Relaxed surfaces of MgCdTe2 (I-42d)

Miller indices refer to the conventional cell with roughly a = 6.4 Å, c = 12.8 Å. A slab's termination, or an adsorbate's site, needn't be the most stable one. Unless it was free, the lattice is the bulk crystal's, which may come from another functional.

A (110) slab (6 Cd, 6 Mg and 12 Te atoms), relaxed in r2SCAN+rVV10:
24
Lattice="7.851 0 0 -2.6382 7.3945 0 0 0 25.7531" pbc="T T F"
Te -0.044 2.83 6.817
Te 2.528 6.498 6.886
Cd 7.546 0.228 7.698
Mg 2.317 3.9 7.655
Cd -1.192 3.62 9.241
Mg 1.395 7.322 9.26
Te 3.99 2.698 9.454
Te -1.226 6.437 9.521
Te 2.675 6.438 11.611
Te 0.034 2.698 11.661
Cd 2.698 3.619 11.813
Mg -2.549 7.321 11.811
Mg -1.23 3.624 13.942
Cd 1.379 7.316 13.94
Te 3.994 2.741 14.142
Te -1.286 6.396 14.092
Te 0.093 2.739 16.232
Te 2.671 6.395 16.299
Mg 2.714 3.625 16.493
Cd -2.511 7.318 16.512
Mg 3.636 0.203 18.098
Cd 6.227 3.925 18.055
Te 3.847 2.801 18.868
Te -1.363 6.527 18.936

A (102) slab (10 Cd, 10 Mg and 20 Te atoms), relaxed in r2SCAN+rVV10:
40
Lattice="6.3974 0 0 0 18.122 0 0 0 23.5051" pbc="T T F"
Te 1.54 4.542 6.863
Te 1.559 9.047 6.894
Te 1.516 13.553 6.943
Te 1.5 18.111 6.906
Mg 2.872 6.786 7.619
Mg 2.867 11.305 7.637
Cd 2.843 2.259 7.689
Cd 2.836 15.844 7.709
Mg 0.154 0.003 9.322
Cd 0.208 4.543 9.328
Mg 0.159 13.57 9.347
Cd 0.211 9.05 9.352
Te 4.919 11.329 9.436
Te 4.938 2.255 9.492
Te 4.89 6.795 9.459
Te 4.969 15.848 9.469
Te 1.67 0.043 11.702
Mg 3.339 2.274 11.752
Te 1.721 4.537 11.753
Mg 3.339 6.801 11.753
Te 1.67 9.031 11.803
Cd 3.317 11.331 11.754
Te 1.623 13.598 11.753
Cd 3.317 15.865 11.751
Te 4.89 2.28 14.046
Te 4.938 6.82 14.013
Te 4.969 11.348 14.036
Te 4.919 15.868 14.069
Cd 0.211 0.024 14.153
Cd 0.208 4.531 14.177
Mg 0.154 9.072 14.184
Mg 0.159 13.627 14.158
Cd 2.843 6.815 15.816
Cd 2.836 11.353 15.796
Mg 2.872 2.289 15.886
Mg 2.867 15.892 15.869
Te 1.559 0.028 16.611
Te 1.54 4.533 16.642
Te 1.5 9.085 16.599
Te 1.516 13.644 16.562

A (100) slab (8 Cd, 8 Mg and 16 Te atoms), relaxed in r2SCAN+rVV10:
32
Lattice="6.3974 0 0 0 12.8336 0 0 0 27.1748" pbc="T T F"
Cd 3.249 9.584 8.449
Te 1.489 1.479 8.56
Te 4.851 4.965 8.631
Te 1.348 7.765 8.635
Te 5.105 11.46 8.566
Mg 3.196 3.178 9.749
Cd 6.394 3.22 10.178
Mg 0.03 9.638 10.245
Cd 3.143 12.726 10.18
Mg 3.227 6.477 10.275
Te 4.681 1.657 11.946
Te 1.716 4.742 11.946
Te 4.774 8.118 11.914
Te 1.606 11.175 11.969
Mg 6.386 0.016 13.44
Cd 6.373 6.441 13.48
Mg 3.188 3.192 13.734
Cd 3.174 9.601 13.694
Te 1.483 1.551 15.229
Te 4.805 4.867 15.206
Te 4.914 11.3 15.229
Te 1.575 7.924 15.261
Mg 3.228 6.404 16.929
Mg 0.029 9.566 16.899
Cd 6.342 3.316 16.995
Cd 3.195 12.822 16.997
Mg 6.395 0.031 17.426
Te 4.547 8.277 18.54
Te 1.652 11.077 18.544
Te 4.688 1.729 18.615
Te 1.906 4.582 18.609
Cd 0.051 6.458 18.725

A (103) slab (12 Cd, 12 Mg and 24 Te atoms), relaxed in r2SCAN+rVV10 with the first 18 atoms held:
48
Lattice="11.9788 0 0 3.4166 12.3302 0 0 0 25.0482" pbc="T T F"
Mg 9.427 4.026 10.746
Mg 11.135 10.191 10.746
Te 11.982 4.931 11.191
Te 13.691 11.096 11.191
Mg 1.729 2.84 11.635
Mg 3.437 9.005 11.635
Te 4.26 3.798 12.105
Te 5.969 9.963 12.105
Cd 6.01 1.654 12.524
Cd 7.718 7.819 12.524
Te 8.59 2.646 12.969
Te 10.298 8.811 12.969
Cd 10.291 0.468 13.413
Cd 12 6.633 13.413
Te 0.916 1.406 13.832
Te 2.625 7.571 13.832
Mg 4.302 5.446 14.302
Mg 6.01 11.611 14.302
Te 7.093 10.34 7.249
Te 5.088 3.282 7.42
Mg 4.196 0.73 8.061
Te 9.633 2.769 8.276
Te 11.2 8.816 8.344
Mg 8.534 8.361 8.585
Mg 7.099 2.033 8.692
Te 3.568 7.545 9.248
Te 1.692 1.366 9.263
Cd 10.976 0.713 9.398
Cd 12.875 6.962 9.471
Cd 4.948 5.116 9.63
Cd 5.949 11.028 9.616
Te 5.996 0.025 10.249
Te 7.663 6.2 10.162
Te 6.825 6.463 14.787
Te 5.301 0.203 14.866
Mg 8.716 4.499 15.325
Cd 12.967 3.603 15.544
Mg 10.414 10.078 15.461
Mg 7.919 1.15 15.604
Cd 3.179 9.56 15.608
Te 12.938 11.321 15.722
Te 11.152 5.59 15.881
Cd 5.262 2.595 16.526
Cd 7.345 8.597 16.591
Te 3.329 4.444 16.727
Te 5.365 10.567 16.778
Te 7.811 3.013 17.492
Te 9.684 9.024 17.776

A (103) slab (12 Cd, 12 Mg and 24 Te atoms), relaxed in r2SCAN+rVV10:
48
Lattice="6.3974 0 0 0 23.0876 0 0 0 25.0482" pbc="T T F"
Te 1.511 7.383 6.828
Te 1.576 12.054 7.598
Te 4.649 0.606 7.888
Cd 2.694 9.483 7.94
Te 1.591 16.522 8.534
Te 4.434 5.144 8.573
Mg 2.851 14.088 8.782
Mg 5.816 2.924 8.895
Mg 0.028 7.054 9.017
Cd 0.365 22.917 9.339
Te 4.85 9.29 9.783
Cd 0.103 11.528 9.882
Mg 3.039 18.301 9.887
Te 1.935 20.823 10.078
Cd 3.526 0.143 10.439
Te 4.929 13.84 10.558
Te 1.517 2.244 10.657
Cd 0.237 16.053 10.944
Cd 3.406 4.799 11.086
Te 1.432 6.755 11.576
Te 5.023 18.265 11.751
Mg 3.277 8.808 11.977
Te 1.763 11.134 12.296
Mg 0.22 20.527 12.253
Mg 3.419 13.294 12.795
Te 4.962 22.687 12.752
Mg 0.078 1.925 13.071
Te 1.825 15.556 13.297
Te 4.631 3.978 13.473
Cd 0.207 5.934 13.962
Cd 3.435 17.768 14.104
Te 4.716 8.489 14.391
Te 1.73 19.98 14.491
Cd 0.327 10.59 14.609
Te 5.133 12.997 14.97
Mg 6.238 15.52 15.161
Cd 3.302 22.293 15.166
Te 1.651 1.442 15.265
Cd 3.563 10.904 15.709
Mg 3.227 3.679 16.031
Mg 2.618 7.809 16.153
Mg 6.05 19.733 16.267
Te 1.236 5.589 16.475
Te 4.789 17.299 16.515
Cd 5.893 1.25 17.108
Te 1.45 10.127 17.16
Te 4.775 21.766 17.45
Te 4.709 3.35 18.22

A (001) slab (4 Cd, 4 Mg and 8 Te atoms), relaxed in r2SCAN+rVV10:
16
Lattice="6.3974 0 0 0 6.3974 0 0 0 27.2136" pbc="T T F"
Te 1.555 4.858 6.696
Mg 0.36 6.096 8.691
Cd 2.758 3.694 8.76
Te 1.597 1.609 10.301
Te 4.863 4.813 10.292
Cd 3.274 0.046 11.971
Mg 6.365 3.15 11.951
Te 1.617 4.75 13.533
Te 4.816 1.647 13.68
Cd 0.075 6.351 15.243
Mg 3.166 3.248 15.263
Te 1.664 1.585 16.922
Te 4.796 4.788 16.913
Mg 3.559 0.301 18.523
Cd 5.956 2.703 18.454
Te 4.754 1.539 20.517

A (110) slab (10 Cd, 10 Mg and 20 Te atoms), relaxed in r2SCAN+rVV10 with the first 16 atoms held:
40
Lattice="7.851 0 0 -2.6382 7.3945 0 0 0 34.8004" pbc="T T F"
Cd 3.926 0 14.007
Te 3.936 2.799 14.039
Mg -1.319 3.697 14.007
Te -1.345 6.444 13.975
Te 0.011 2.799 16.237
Cd 0 0 16.269
Mg 2.606 3.697 16.269
Te 2.58 6.444 16.301
Mg 3.926 0 18.531
Te 3.899 2.747 18.499
Cd -1.319 3.697 18.531
Te -1.309 6.496 18.563
Mg 0 0 20.793
Te -0.026 2.747 20.825
Cd 2.606 3.697 20.793
Te 2.617 6.496 20.761
Te -0.142 2.903 6.805
Te 2.423 6.567 6.87
Mg 2.235 3.959 7.605
Cd 7.45 0.292 7.651
Cd -1.266 3.675 9.248
Mg 1.308 7.382 9.259
Te 3.906 2.761 9.403
Te -1.318 6.499 9.467
Te 2.569 6.526 11.629
Mg 7.839 0.008 11.731
Te -0.064 2.782 11.686
Cd 2.601 3.706 11.731
Cd 3.92 0.008 23.069
Mg 6.52 3.706 23.07
Te -1.383 6.479 23.115
Te 3.888 2.828 23.171
Te 0.001 2.801 25.333
Te 2.587 6.459 25.397
Mg 2.627 3.685 25.541
Cd -2.585 7.372 25.552
Cd 6.131 3.99 27.149
Mg 3.554 0.261 27.195
Te 3.742 2.869 27.93
Te -1.461 6.6 27.995

A (102) slab (16 Cd, 16 Mg and 32 Te atoms), relaxed in r2SCAN+rVV10 with the first 18 atoms held:
64
Lattice="6.3974 0 0 0 18.122 0 0 0 30.3008" pbc="T T F"
Te 1.599 9.036 11.785
Cd 0 0.014 14.018
Te 4.753 2.279 14.018
Cd 0 4.544 14.018
Te 4.798 6.841 13.986
Mg 0 9.075 14.018
Te 4.843 11.34 14.018
Mg 0 13.605 14.018
Te 4.798 15.839 14.05
Te 1.645 0.021 16.283
Mg 3.199 2.286 16.283
Te 1.599 4.519 16.315
Cd 3.199 6.816 16.283
Te 1.554 9.082 16.283
Cd 3.199 11.347 16.283
Te 1.599 13.644 16.251
Mg 3.199 15.877 16.283
Te 4.798 2.325 18.516
Te 1.433 4.552 6.803
Te 1.436 9.052 6.88
Te 1.416 13.553 6.88
Te 1.383 18.117 6.852
Mg 2.757 6.793 7.597
Mg 2.755 11.307 7.617
Cd 2.717 2.265 7.655
Cd 2.713 15.85 7.674
Cd 0.067 4.544 9.244
Mg 0.022 0.003 9.259
Mg 0.028 13.576 9.263
Te 4.771 6.804 9.446
Cd 0.112 9.052 9.35
Te 4.807 11.326 9.423
Te 4.838 15.851 9.448
Te 4.805 2.254 9.469
Te 1.543 0.036 11.632
Mg 3.193 2.266 11.733
Te 1.588 4.528 11.665
Mg 3.203 6.774 11.734
Cd 3.198 11.362 11.742
Te 1.5 13.605 11.663
Cd 3.184 15.868 11.744
Cd 6.396 -0.001 18.559
Mg 0.005 4.587 18.566
Te 4.786 6.833 18.636
Mg 6.391 9.094 18.568
Cd 6.383 13.614 18.556
Te 4.698 15.878 18.638
Te 4.742 11.325 18.669
Te 1.607 9.106 20.831
Te 1.608 0.034 20.878
Te 1.572 4.557 20.855
Te 1.639 13.632 20.853
Cd 3.31 2.309 20.951
Mg 3.221 11.357 21.042
Mg 3.227 15.907 21.038
Cd 3.266 6.817 21.057
Cd 5.916 9.095 22.646
Cd 5.911 13.633 22.627
Mg 5.953 0.053 22.684
Mg 5.955 4.568 22.703
Te 4.635 2.309 23.421
Te 4.582 11.366 23.449
Te 4.615 15.93 23.421
Te 4.632 6.808 23.498
